Relaxed structures: I41/amd Sn(101) on P63/mmc Ru2B3(10-11)

6 cells of Sn(101) on 3 of Ru2B3(10-11), with [11-1] along [1-210]; the film is strained by −0.4% and −2.2% in the plane and +1.7% along its normal. The learned potential PET-MAD placed the film on the substrate, for up to three pairs of terminations. DFT then relaxed up to 6 Å on each side of the interface, with the rest of the substrate held and the rest of the film rigid, and the same atoms of each slab alone.

The interface (B90Ru60Sn60), relaxed in r2SCAN+rVV10:
210
Lattice="-8.7211 0 0 -1.4535 -13.0063 0 0 0 38.4" pbc="T T F"
B -8.719 -5.185 6.758
B -5.812 -5.185 6.758
B -2.904 -5.185 6.758
B -7.264 -1.74 6.813
B -4.357 -1.74 6.813
B -1.45 -1.74 6.813
Ru -7.267 -3.8 7.139
Ru -4.36 -3.8 7.139
Ru -1.453 -3.8 7.139
B -8.721 -8.128 7.188
B -5.814 -8.128 7.188
B -2.906 -8.128 7.188
Ru -8.721 -10.235 7.61
Ru -5.814 -10.235 7.61
Ru -2.907 -10.235 7.61
Ru -7.266 -6.605 7.601
Ru -4.359 -6.605 7.601
Ru -1.452 -6.605 7.601
B -7.266 -8.736 7.937
B -4.359 -8.736 7.937
B -1.452 -8.736 7.937
Ru -7.264 -0.127 8.017
Ru -4.357 -0.127 8.017
Ru -1.45 -0.127 8.017
B -7.265 -11.574 8.395
B -4.358 -11.574 8.395
B -1.451 -11.574 8.395
B -7.265 -2.191 8.529
B -4.358 -2.191 8.529
B -1.451 -2.191 8.529
B -7.265 -4.906 8.959
B -4.358 -4.906 8.959
B -1.451 -4.906 8.959
B -8.718 -1.232 9.134
B -5.811 -1.232 9.134
B -2.904 -1.232 9.134
B -7.268 -7.654 9.505
B -4.361 -7.654 9.505
B -1.454 -7.654 9.505
Ru -8.72 -3.384 9.584
Ru -5.813 -3.384 9.584
Ru -2.906 -3.384 9.584
Ru -7.269 -9.795 9.943
Ru -4.362 -9.795 9.943
Ru -1.455 -9.795 9.943
Ru -8.72 -6.129 10.086
Ru -5.813 -6.129 10.086
Ru -2.906 -6.129 10.086
Ru -7.268 -12.542 10.49
Ru -4.361 -12.542 10.49
Ru -1.454 -12.542 10.49
B -8.722 -8.263 10.486
B -5.814 -8.263 10.486
B -2.908 -8.263 10.486
B -8.721 -1.666 10.919
B -5.814 -1.666 10.919
B -2.907 -1.666 10.919
B -8.722 -11.013 11.023
B -5.815 -11.013 11.023
B -2.908 -11.013 11.023
B -8.72 -4.438 11.457
B -5.812 -4.438 11.457
B -2.905 -4.438 11.457
B -7.268 -0.74 11.578
B -4.361 -0.74 11.578
B -1.454 -0.74 11.578
B -8.721 -7.174 11.988
B -5.814 -7.174 11.988
B -2.907 -7.174 11.988
Ru -7.268 -2.889 11.998
Ru -4.361 -2.889 11.998
Ru -1.454 -2.889 11.998
Ru -8.721 -9.311 12.41
Ru -5.814 -9.311 12.41
Ru -2.907 -9.311 12.41
Ru -7.268 -5.644 12.542
Ru -4.361 -5.644 12.542
Ru -1.454 -5.644 12.542
Ru -8.721 -12.066 12.953
Ru -5.814 -12.066 12.953
Ru -2.907 -12.066 12.953
B -7.268 -7.782 12.963
B -4.361 -7.782 12.963
B -1.453 -7.782 12.963
B -7.278 -1.199 13.37
B -4.351 -1.202 13.371
B -1.45 -1.2 13.379
B -7.271 -10.521 13.481
B -4.359 -10.524 13.485
B -1.452 -10.524 13.497
B -7.276 -3.938 13.913
B -4.343 -3.939 13.917
B -1.454 -3.936 13.923
B -5.816 -0.279 14.016
B -2.902 -0.284 14.049
B -8.722 -0.274 14.059
Ru -5.812 -2.415 14.426
B -7.272 -6.689 14.452
B -4.348 -6.688 14.456
B -1.451 -6.685 14.452
Ru -8.73 -2.403 14.473
Ru -2.898 -2.402 14.482
Ru -7.272 -8.821 14.861
Ru -4.357 -8.821 14.878
Ru -1.448 -8.821 14.863
Ru -8.727 -5.158 14.986
Ru -5.807 -5.163 14.968
Ru -2.894 -5.155 15.001
Ru -7.279 -11.585 15.366
Ru -4.359 -11.592 15.398
Ru -1.445 -11.586 15.414
B -8.723 -7.285 15.43
B -5.823 -7.281 15.431
B -2.885 -7.273 15.449
B -5.825 -0.714 15.787
B -8.716 -0.71 15.878
B -2.905 -0.712 15.879
B -8.716 -10.029 15.959
B -5.878 -10.026 15.956
B -2.853 -10.031 15.96
B -8.745 -3.418 16.43
B -5.803 -3.447 16.354
B -8.72 -12.787 16.539
B -5.835 -12.798 16.5
B -2.884 -3.425 16.469
B -2.884 -12.774 16.573
B -8.742 -6.194 16.947
B -5.819 -6.173 16.931
Ru -7.219 -1.911 16.9
Ru -4.416 -1.909 16.913
B -4.367 -9.912 16.97
B -2.865 -6.164 16.981
Ru -1.446 -1.847 17.03
Ru -8.729 -8.312 17.319
Ru -5.806 -8.27 17.381
Ru -2.904 -8.292 17.356
Ru -7.265 -4.687 17.363
Ru -4.364 -4.691 17.434
Ru -1.432 -4.661 17.477
Ru -8.708 -11.051 17.815
Ru -5.864 -11.079 17.82
B -7.285 -6.763 17.848
B -4.352 -6.771 17.848
Ru -2.924 -11.085 17.867
B -1.428 -6.764 17.939
B -1.477 -9.678 18.239
B -7.263 -9.649 18.2
B -6.705 -0.157 18.213
B -4.977 -0.173 18.156
B -1.447 -0.153 18.329
Sn -5.917 -3.184 19.209
Sn -8.353 -1.342 19.415
Sn -3.317 -1.243 19.416
Sn -4.455 -9.725 19.773
Sn -8.329 -5.291 19.789
Sn -2.014 -3.674 20.006
Sn -6.682 -7.764 20.097
Sn -2.191 -7.627 20.092
Sn -4.222 -5.521 20.11
Sn -7.14 -12.147 20.188
Sn -8.866 -9.696 20.282
Sn -2.869 -12.161 20.485
Sn -4.887 -2.259 22.241
Sn -0.454 -2.283 22.336
Sn -5.607 -10.855 22.691
Sn -5.346 -6.599 22.674
Sn -1.283 -10.955 22.766
Sn -0.897 -6.529 22.762
Sn -3.436 -8.903 23.239
Sn -7.409 -4.53 23.221
Sn -3.135 -4.529 23.277
Sn -6.975 -0.414 23.319
Sn -2.674 -0.429 23.309
Sn -7.861 -8.938 23.378
Sn -6.817 -11.845 25.427
Sn -2.456 -11.845 25.427
Sn -6.332 -7.51 25.427
Sn -1.972 -7.51 25.427
Sn -5.848 -3.174 25.427
Sn -1.487 -3.174 25.427
Sn -8.992 -9.89 26.087
Sn -4.631 -9.89 26.087
Sn -8.507 -5.554 26.087
Sn -4.147 -5.554 26.087
Sn -8.023 -1.219 26.087
Sn -3.662 -1.219 26.087
Sn -7.904 -12.82 28.283
Sn -3.543 -12.82 28.283
Sn -7.42 -8.485 28.283
Sn -3.059 -8.485 28.283
Sn -6.935 -4.149 28.283
Sn -2.575 -4.149 28.283
Sn -5.714 -10.861 28.922
Sn -1.353 -10.861 28.922
Sn -5.229 -6.525 28.922
Sn -0.869 -6.525 28.922
Sn -4.745 -2.19 28.922
Sn -0.384 -2.19 28.922
Sn -8.428 -9.399 31.053
Sn -4.068 -9.399 31.053
Sn -7.944 -5.064 31.053
Sn -3.583 -5.064 31.053
Sn -7.459 -0.728 31.053
Sn -3.099 -0.728 31.053
Sn -6.72 -11.769 31.671
Sn -2.36 -11.769 31.671
Sn -6.236 -7.434 31.671
Sn -1.875 -7.434 31.671
Sn -5.751 -3.099 31.671
Sn -1.391 -3.099 31.671

The strained slab of I41/amd Sn(101) alone (Sn60), relaxed in r2SCAN+rVV10:
60
Lattice="-8.7211 0 0 -1.4535 -13.0063 0 0 0 25.6" pbc="T T F"
Sn -4.724 -9.966 6.772
Sn -9.068 -9.935 6.813
Sn -8.268 -1.305 6.871
Sn -3.895 -1.299 6.892
Sn -1.748 -3.452 7.319
Sn -6.103 -3.439 7.311
Sn -8.244 -5.459 7.407
Sn -3.893 -5.468 7.39
Sn -7.52 -12.374 7.625
Sn -3.145 -12.369 7.636
Sn -2.564 -8.167 7.698
Sn -6.889 -8.147 7.699
Sn -5.727 -10.856 9.551
Sn -1.369 -10.852 9.571
Sn -4.841 -2.204 9.732
Sn -0.474 -2.196 9.725
Sn -0.964 -6.657 9.782
Sn -5.316 -6.642 9.794
Sn -3.053 -4.535 10.348
Sn -7.427 -4.538 10.358
Sn -6.98 -0.229 10.447
Sn -2.626 -0.234 10.444
Sn -7.898 -8.981 10.494
Sn -3.55 -8.982 10.505
Sn -6.843 -11.809 12.586
Sn -2.482 -11.809 12.586
Sn -6.358 -7.473 12.586
Sn -1.998 -7.473 12.586
Sn -5.874 -3.138 12.586
Sn -1.513 -3.138 12.586
Sn -9.018 -9.853 13.246
Sn -4.657 -9.853 13.246
Sn -8.533 -5.518 13.246
Sn -4.173 -5.518 13.246
Sn -8.049 -1.182 13.246
Sn -3.688 -1.182 13.246
Sn -7.93 -12.784 15.442
Sn -3.569 -12.784 15.442
Sn -7.445 -8.448 15.442
Sn -3.085 -8.448 15.442
Sn -6.961 -4.113 15.442
Sn -2.6 -4.113 15.442
Sn -5.739 -10.824 16.082
Sn -1.379 -10.824 16.082
Sn -5.255 -6.489 16.082
Sn -0.894 -6.489 16.082
Sn -4.77 -2.154 16.082
Sn -0.41 -2.154 16.082
Sn -8.454 -9.363 18.212
Sn -4.093 -9.363 18.212
Sn -7.969 -5.027 18.212
Sn -3.609 -5.027 18.212
Sn -7.485 -0.692 18.212
Sn -3.124 -0.692 18.212
Sn -6.746 -11.733 18.831
Sn -2.385 -11.733 18.831
Sn -6.261 -7.398 18.831
Sn -1.901 -7.398 18.831
Sn -5.777 -3.062 18.831
Sn -1.416 -3.062 18.831

The interface (B90Ru60Sn60), relaxed in r2SCAN+rVV10:
210
Lattice="-8.7211 0 0 -1.4535 -13.0063 0 0 0 40.32" pbc="T T F"
Ru -7.267 -10.672 7.356
Ru -4.36 -10.672 7.356
Ru -1.453 -10.672 7.356
B -8.713 -9.245 7.847
B -5.806 -9.245 7.847
B -2.899 -9.245 7.847
Ru -8.721 -0.514 7.974
Ru -5.814 -0.514 7.974
Ru -2.907 -0.514 7.974
B -8.719 -11.94 8.23
B -5.811 -11.94 8.23
B -2.904 -11.94 8.23
B -8.72 -2.596 8.315
B -5.813 -2.596 8.315
B -2.906 -2.596 8.315
B -7.266 -1.764 8.832
B -4.359 -1.764 8.832
B -1.452 -1.764 8.832
B -8.718 -5.413 8.931
B -5.811 -5.413 8.931
B -2.904 -5.413 8.931
B -8.722 -8.138 9.096
B -5.815 -8.138 9.096
B -2.908 -8.138 9.096
Ru -7.267 -3.868 9.291
Ru -4.359 -3.868 9.291
Ru -1.452 -3.868 9.291
Ru -8.722 -10.298 9.761
Ru -5.814 -10.298 9.761
Ru -2.907 -10.298 9.761
Ru -7.266 -6.603 9.843
Ru -4.359 -6.603 9.843
Ru -1.452 -6.603 9.843
B -7.269 -8.715 10.197
B -4.362 -8.715 10.197
B -1.455 -8.715 10.197
Ru -7.269 -0.036 10.28
Ru -4.362 -0.036 10.28
Ru -1.455 -0.036 10.28
B -7.267 -2.18 10.672
B -4.36 -2.18 10.672
B -1.453 -2.18 10.672
B -7.269 -11.5 10.818
B -4.362 -11.5 10.818
B -1.455 -11.5 10.818
B -7.266 -4.915 11.238
B -4.359 -4.915 11.238
B -1.452 -4.915 11.238
B -8.721 -1.253 11.348
B -5.814 -1.253 11.348
B -2.907 -1.253 11.348
B -7.268 -7.668 11.732
B -4.361 -7.668 11.732
B -1.454 -7.668 11.732
Ru -8.721 -3.383 11.786
Ru -5.814 -3.383 11.786
Ru -2.907 -3.383 11.786
Ru -7.268 -9.793 12.174
Ru -4.361 -9.793 12.174
Ru -1.454 -9.793 12.174
Ru -8.72 -6.132 12.326
Ru -5.813 -6.132 12.326
Ru -2.906 -6.132 12.326
Ru -7.268 -12.553 12.718
Ru -4.361 -12.553 12.718
Ru -1.454 -12.553 12.718
B -8.721 -8.269 12.728
B -5.814 -8.269 12.728
B -2.907 -8.269 12.728
B -8.721 -1.685 13.14
B -5.814 -1.685 13.14
B -2.907 -1.685 13.14
B -8.721 -11.014 13.27
B -5.814 -11.014 13.27
B -2.907 -11.014 13.27
B -8.721 -4.429 13.682
B -5.814 -4.429 13.682
B -2.907 -4.429 13.682
B -7.268 -0.752 13.812
B -4.361 -0.752 13.812
B -1.454 -0.752 13.812
B -8.721 -7.188 14.229
B -5.816 -7.187 14.223
B -2.907 -7.185 14.23
Ru -7.268 -2.889 14.23
Ru -4.361 -2.889 14.234
Ru -1.452 -2.89 14.234
Ru -8.722 -9.319 14.633
Ru -5.816 -9.32 14.621
Ru -2.903 -9.317 14.633
Ru -7.268 -5.655 14.771
Ru -4.365 -5.653 14.778
Ru -1.452 -5.656 14.782
Ru -8.72 -12.062 15.194
Ru -5.815 -12.066 15.173
Ru -2.903 -12.065 15.185
B -7.267 -7.79 15.204
B -4.366 -7.783 15.197
B -1.451 -7.787 15.217
B -7.263 -1.19 15.607
B -4.36 -1.191 15.604
B -1.45 -1.192 15.606
B -7.264 -10.537 15.718
B -4.364 -10.542 15.697
B -1.45 -10.532 15.732
B -7.265 -3.938 16.128
B -4.361 -3.94 16.139
B -1.45 -3.941 16.144
B -8.718 -0.266 16.292
B -5.809 -0.264 16.293
B -2.909 -0.267 16.277
B -7.259 -6.742 16.716
B -4.391 -6.74 16.722
B -1.449 -6.727 16.719
Ru -8.714 -2.405 16.67
Ru -5.817 -2.407 16.668
Ru -2.903 -2.41 16.663
Ru -7.268 -8.86 17.108
Ru -4.369 -8.858 17.083
Ru -1.452 -8.847 17.143
Ru -8.711 -5.159 17.188
Ru -5.826 -5.165 17.186
Ru -2.907 -5.172 17.186
Ru -7.242 -11.588 17.695
Ru -4.376 -11.585 17.655
Ru -1.455 -11.583 17.71
B -8.683 -7.291 17.791
B -5.831 -7.337 17.82
B -2.959 -7.301 17.765
B -8.688 -10.046 18.045
B -2.947 -10.04 17.998
B -8.727 -0.72 18.101
B -5.779 -0.716 18.104
B -2.915 -0.703 18.077
B -5.797 -9.919 18.186
B -8.721 -3.5 18.602
B -5.827 -3.49 18.604
B -2.886 -3.522 18.607
B -8.699 -12.822 18.676
B -5.8 -12.845 18.745
B -2.932 -12.831 18.701
B -8.66 -6.195 19.092
B -5.893 -6.195 19.058
B -2.965 -6.229 19.079
Ru -4.345 -1.963 19.07
Ru -7.257 -1.885 19.136
Ru -1.462 -1.938 19.083
Ru -4.369 -4.762 19.642
Ru -1.467 -4.779 19.655
Ru -7.279 -4.68 19.682
Sn -1.474 -7.931 19.778
Sn -5.903 -11 20.317
Sn -1.919 -11.621 20.606
Sn -4.902 -7.131 20.931
Sn -2.944 -0.682 21.092
Sn -8.89 -2.952 21.224
Sn -5.572 -3.051 21.34
Sn -6.821 -0.2 21.429
Sn -8.225 -9.495 21.463
Sn -7.729 -6.53 21.547
Sn -3.46 -9.454 21.826
Sn -2.837 -4.897 21.936
Sn -8.346 -1.776 23.811
Sn -3.913 -1.75 23.824
Sn -5.075 -10.58 24.035
Sn -9.317 -10.488 24.017
Sn -4.637 -6.193 23.96
Sn -8.939 -6.232 24.127
Sn -7.209 -12.527 24.546
Sn -2.412 -8.156 24.489
Sn -2.79 -12.449 24.611
Sn -6.189 -3.725 24.583
Sn -1.807 -3.732 24.633
Sn -6.713 -8.188 24.692
Sn -8.301 -9.619 26.745
Sn -3.941 -9.619 26.745
Sn -7.817 -5.284 26.745
Sn -3.456 -5.284 26.745
Sn -7.332 -0.948 26.745
Sn -2.971 -0.948 26.745
Sn -6.126 -11.575 27.404
Sn -1.766 -11.575 27.404
Sn -5.642 -7.239 27.404
Sn -1.281 -7.239 27.404
Sn -5.157 -2.904 27.404
Sn -0.796 -2.904 27.404
Sn -7.698 -12.98 29.601
Sn -3.338 -12.98 29.601
Sn -7.214 -8.644 29.601
Sn -2.853 -8.644 29.601
Sn -6.729 -4.309 29.601
Sn -2.369 -4.309 29.601
Sn -9.404 -10.604 30.24
Sn -5.044 -10.604 30.24
Sn -8.92 -6.268 30.24
Sn -4.559 -6.268 30.24
Sn -8.435 -1.933 30.24
Sn -4.075 -1.933 30.24
Sn -6.69 -12.065 32.371
Sn -2.329 -12.065 32.371
Sn -6.205 -7.73 32.371
Sn -1.845 -7.73 32.371
Sn -5.721 -3.394 32.371
Sn -1.36 -3.394 32.371
Sn -8.398 -9.695 32.989
Sn -4.037 -9.695 32.989
Sn -7.913 -5.36 32.989
Sn -3.553 -5.36 32.989
Sn -7.429 -1.024 32.989
Sn -3.068 -1.024 32.989
